Relaxed structures: C2/c SrSiO3(11-1) on Fd-3m Gd2Sn2O7(110)

1 cell of SrSiO3(11-1) on 1 of Gd2Sn2O7(110), with [1-10] along [1-10]; the film is strained by +3.9% and −4.7% in the plane and +0.9% along its normal. The learned potential PET-MAD placed the film on the substrate, for up to three pairs of terminations. DFT then relaxed up to 6 Å on each side of the interface, with the rest of the substrate held and the rest of the film rigid, and the same atoms of each slab alone.

The interface (20 Gd, 142 O, 24 Si, 20 Sn and 24 Sr atoms), relaxed in r2SCAN+rVV10:
230
Lattice="7.375 0 0 0 10.4299 0 0 0 56" pbc="T T F"
O 1.717 2.606 6.768
O 5.655 2.608 6.768
Sn 7.374 3.713 7.027
Gd 3.686 3.908 7.075
O 1.496 5.179 7.19
O 5.879 5.178 7.191
O 3.687 5.889 8.424
O 0 7.39 8.728
O 3.686 10.334 8.714
Gd 1.851 1.314 8.796
Gd 5.525 1.315 8.794
O 3.686 2.787 8.842
Sn 1.758 6.423 8.761
Sn 5.617 6.423 8.761
O 7.374 0.163 8.883
O -0.001 2.985 8.871
O 2.146 7.835 10.178
O 5.227 7.836 10.178
O 1.62 5.188 10.351
O 5.757 5.188 10.351
Gd 0 9.181 10.497
Sn 3.687 9.184 10.454
Sn 0.001 3.899 10.639
Gd 3.689 3.805 10.744
O 1.586 2.621 10.913
O 5.789 2.622 10.915
O 2.111 10.4 10.914
O 5.262 10.401 10.914
O 0 0.397 12.433
Sn 1.844 1.304 12.433
Sn 5.531 1.304 12.433
O 3.688 2.21 12.433
O 0 4.818 12.433
O 3.688 5.215 12.433
Gd 1.844 6.519 12.433
Gd 5.531 6.519 12.433
O 0 7.822 12.433
O 3.688 8.22 12.433
O 2.125 0 13.996
O 5.25 0 13.996
O 1.563 2.608 13.996
O 5.812 2.608 13.996
Sn 0 3.911 14.277
Gd 3.688 3.911 14.277
Gd 0 9.126 14.277
Sn 3.688 9.126 14.277
O 1.563 5.215 14.558
O 5.812 5.215 14.558
O 2.125 7.822 14.558
O 5.25 7.822 14.558
O 0 0 16.121
Gd 1.844 1.304 16.121
Gd 5.531 1.304 16.121
O 3.688 2.608 16.121
O 0 3.005 16.121
O 3.688 5.612 16.121
Sn 1.844 6.519 16.121
Sn 5.531 6.519 16.121
O 0 7.425 16.121
O 3.688 10.033 16.121
O 1.563 5.215 17.684
O 5.812 5.215 17.684
O 2.125 7.822 17.684
O 5.25 7.822 17.684
Sn 0 3.911 17.965
Gd 3.688 3.911 17.965
Gd 0 9.126 17.965
Sn 3.688 9.126 17.965
O 2.125 0 18.245
O 5.25 0 18.245
O 1.563 2.608 18.245
O 5.812 2.608 18.245
O 0.007 0.409 19.764
Sn 1.838 1.287 19.781
Sn 5.548 1.29 19.791
O 3.697 2.199 19.807
O 7.373 4.826 19.815
O 3.665 5.217 19.802
Gd 5.5 6.546 19.771
Gd 1.84 6.556 19.844
O 7.357 7.812 19.807
O 3.652 8.226 19.851
O 5.262 10.357 21.247
O 1.579 2.653 21.265
O 2.118 10.42 21.331
O 5.817 2.59 21.374
Gd 3.635 3.805 21.57
Sn 0.032 3.911 21.635
Gd 7.299 9.144 21.722
Sn 3.691 9.167 21.748
O 5.737 5.121 21.896
O 1.556 5.276 22.004
O 5.205 7.781 21.964
O 2.085 7.904 22.067
O 7.308 0.129 23.314
Gd 1.883 1.141 23.384
Gd 5.519 1.342 23.418
O 0.142 2.923 23.429
Sn 5.573 6.399 23.394
O 3.823 10.261 23.468
O 3.567 2.786 23.559
Sn 1.744 6.644 23.603
O 7.247 7.431 23.591
O 3.662 5.922 23.764
O 1.369 5.205 25
O 5.946 5.178 24.991
Sn 7.34 3.624 25.25
Gd 3.492 4.245 25.283
O 1.876 0.19 25.431
O 2.009 7.827 25.355
O 5.679 2.496 25.556
Si 1.567 9.207 26.045
O 1.581 2.947 26.227
O 7.343 9.024 26.461
Sr 7.301 6.561 26.621
Sr 3.561 1.231 26.858
O 4.203 5.312 27.159
O 2.335 9.213 27.565
O 5.445 0.104 27.667
Si 6.413 9.312 27.803
O 4.586 2.857 28.315
Si 4.904 4.401 28.256
O 6.577 4.583 28.258
O 5.859 7.886 28.275
Sr 7.021 1.917 28.561
Sr 3.488 7.229 28.712
O 1.114 6.258 28.925
O 0.173 9.814 28.945
O 2.192 1.029 29.006
Si 1.833 9.911 29.01
Si 0.318 4.992 29.478
O 4.344 5.01 29.683
O 1.046 3.678 29.99
O 2.321 8.953 30.185
Sr 3.285 2.697 30.49
Sr 7.18 7.99 30.679
O 6.711 5.46 30.757
O 5.985 1.819 30.856
Si 5.062 5.554 31.07
O 4.712 7.099 31.127
O 6.017 9.665 31.938
Si 5.614 0.761 31.982
O 3.953 0.805 32.209
O 4.682 4.516 32.193
Sr 3.48 8.699 32.387
Sr 7.282 3.532 32.5
O 0.992 7.708 32.787
O 2.129 2.515 32.893
Si 2.909 1.251 33.444
O 6.268 1.312 33.419
O 1.026 5.153 33.878
Si 1.394 6.685 33.929
O 2.158 10.401 34.003
O 3.054 6.796 34.133
Sr 3.51 4.274 34.391
Sr 7.199 9.49 34.392
O 3.962 1.754 34.65
O 4.862 8.575 34.783
Si 5.623 1.862 34.854
O 5.99 3.395 34.904
Si 4.109 7.295 35.34
O 0.75 7.235 35.364
O 4.886 6.028 35.888
O 6.025 0.841 35.997
Sr 7.109 5.014 36.284
Sr 3.538 10.277 36.396
O 2.333 4.035 36.59
O 3.065 7.74 36.575
Si 1.403 7.787 36.801
O 1.005 9.314 36.843
O 2.366 1.468 37.687
Si 1.963 2.994 37.731
O 1.031 6.749 37.942
O 0.302 3.038 37.958
Sr 7.204 0.502 38.136
Sr 3.631 5.765 38.249
O 4.716 9.941 38.536
O 5.853 4.748 38.642
O 2.617 3.545 39.168
Si 6.633 3.484 39.194
O 4.75 7.386 39.627
Si 5.118 8.918 39.678
O 5.882 2.205 39.752
O 6.779 9.029 39.883
Sr 3.548 1.293 40.141
Sr 7.235 6.507 40.14
O 0.311 3.986 40.4
O 1.211 0.378 40.532
Si 1.972 4.095 40.603
O 2.339 5.628 40.653
Si 0.458 9.528 41.089
O 4.474 9.468 41.113
O 1.235 8.261 41.637
O 2.374 3.074 41.746
Sr 3.458 7.247 42.033
Sr 7.262 2.08 42.145
O 6.057 6.268 42.34
O 6.789 9.973 42.325
Si 5.127 10.02 42.55
O 4.729 1.117 42.592
O 6.061 3.715 43.474
Si 5.687 5.248 43.506
O 4.017 5.322 43.725
O 4.789 8.943 43.664
Sr 3.549 2.764 43.878
Sr 7.368 8.042 44.036
O 1.075 1.683 44.213
O 2.194 7.058 44.347
Si 2.958 5.797 44.924
O 6.289 5.856 44.949
Si 1.47 0.774 45.442
O 2.225 4.512 45.507
O 1.159 9.633 45.539
O 3.13 0.903 45.603
Sr 3.694 8.874 45.76
Sr 7.242 3.642 46.14
O 3.941 6.377 46.159
O 4.875 2.705 46.327
Si 5.623 6.375 46.4
O 6.055 7.896 46.509
O 0.844 1.435 46.813
Si 4.175 1.365 46.845
O 5.011 0.06 47.138
O 5.864 5.288 47.509
Sr 3.528 4.274 47.736
Sr 7.109 9.723 47.775
O 3.197 1.771 48.101
Si 1.528 1.862 48.344
O 1.285 3.438 48.373
O 0.976 0.715 49.257

The strained slab of C2/c SrSiO3(11-1) alone (72 O, 24 Si and 24 Sr atoms), relaxed in r2SCAN+rVV10:
120
Lattice="7.375 0 0 0 10.4299 0 0 0 38.4" pbc="T T F"
O 2.438 9.996 7.195
O 2.069 7.311 8.14
Si 1.845 8.89 8.137
O 0.177 9.016 8.375
Sr 3.614 1.05 8.691
Sr 7.185 6.5 8.724
O 4.834 5.493 8.966
O 5.718 0.29 9.322
Si 6.558 9.414 9.619
O 2.508 9.348 9.665
O 4.662 2.877 9.966
Si 5.087 4.402 10.07
O 5.853 8.072 10.132
O 6.766 4.411 10.315
Sr 3.479 7.138 10.348
Sr 7.012 1.915 10.723
O 2.18 1.157 10.921
O 0.215 9.879 10.869
O 1.11 6.273 10.969
Si 1.873 10.014 11.029
O 4.425 4.916 11.524
Si 0.378 4.984 11.548
O 1.138 3.715 12.121
O 2.265 9.113 12.267
Sr 3.342 2.736 12.438
Sr 7.165 8.015 12.591
O 6.694 5.456 12.747
O 5.92 1.839 12.808
Si 5.024 5.531 12.964
O 4.65 7.067 12.987
Si 5.584 0.756 13.92
O 5.987 9.661 13.876
O 3.923 0.8 14.147
O 4.652 4.511 14.131
Sr 3.45 8.694 14.325
Sr 7.252 3.527 14.438
O 0.962 7.703 14.725
O 2.099 2.51 14.831
Si 2.879 1.246 15.382
O 6.238 1.307 15.357
O 0.996 5.148 15.816
Si 1.364 6.681 15.867
O 2.128 10.397 15.941
O 3.024 6.791 16.072
Sr 3.481 4.269 16.329
Sr 7.169 9.485 16.33
O 3.932 1.749 16.588
O 4.832 8.57 16.721
Si 5.593 1.857 16.792
O 5.96 3.39 16.842
O 0.72 7.23 17.302
Si 4.079 7.291 17.277
O 4.856 6.024 17.826
O 5.995 0.837 17.935
Sr 7.079 5.009 18.222
Sr 3.508 10.272 18.334
O 2.303 4.03 18.528
O 3.035 7.735 18.513
Si 1.373 7.782 18.739
O 0.975 9.309 18.781
O 2.336 1.464 19.625
Si 1.933 2.989 19.669
O 0.272 3.033 19.896
O 1.001 6.744 19.88
Sr 7.174 0.497 20.074
Sr 3.601 5.76 20.188
O 4.686 9.937 20.474
O 5.823 4.743 20.58
O 2.587 3.54 21.106
Si 6.603 3.479 21.131
O 4.721 7.381 21.565
Si 5.088 8.914 21.616
O 5.852 2.2 21.69
O 6.748 9.024 21.821
Sr 3.518 1.288 22.079
Sr 7.205 6.503 22.078
O 0.281 3.982 22.337
O 1.181 0.374 22.471
Si 1.942 4.09 22.541
O 2.309 5.623 22.591
Si 0.428 9.524 23.027
O 4.444 9.463 23.051
O 1.205 8.257 23.575
O 2.344 3.07 23.684
Sr 3.428 7.242 23.971
Sr 7.232 2.075 24.083
O 6.027 6.263 24.277
O 6.759 9.968 24.263
O 4.699 1.112 24.53
Si 5.097 10.015 24.488
O 6.031 3.71 25.412
Si 5.657 5.244 25.444
O 4.759 8.938 25.602
O 3.987 5.318 25.663
Sr 3.519 2.759 25.816
Sr 7.338 8.037 25.974
O 1.045 1.679 26.151
O 2.164 7.053 26.285
Si 2.928 5.792 26.862
O 6.259 5.851 26.887
Si 1.44 0.769 27.38
O 2.195 4.508 27.445
O 3.1 0.898 27.541
O 1.129 9.628 27.478
Sr 3.663 8.869 27.698
Sr 7.212 3.637 28.078
O 3.911 6.372 28.097
O 4.845 2.7 28.265
Si 5.593 6.37 28.338
O 6.025 7.891 28.447
O 0.814 1.43 28.751
Si 4.145 1.36 28.783
O 4.981 0.055 29.076
O 5.834 5.283 29.447
Sr 3.498 4.27 29.674
Sr 7.079 9.719 29.713
O 3.167 1.766 30.04
Si 1.498 1.858 30.282
O 1.255 3.433 30.311
O 0.946 0.71 31.195
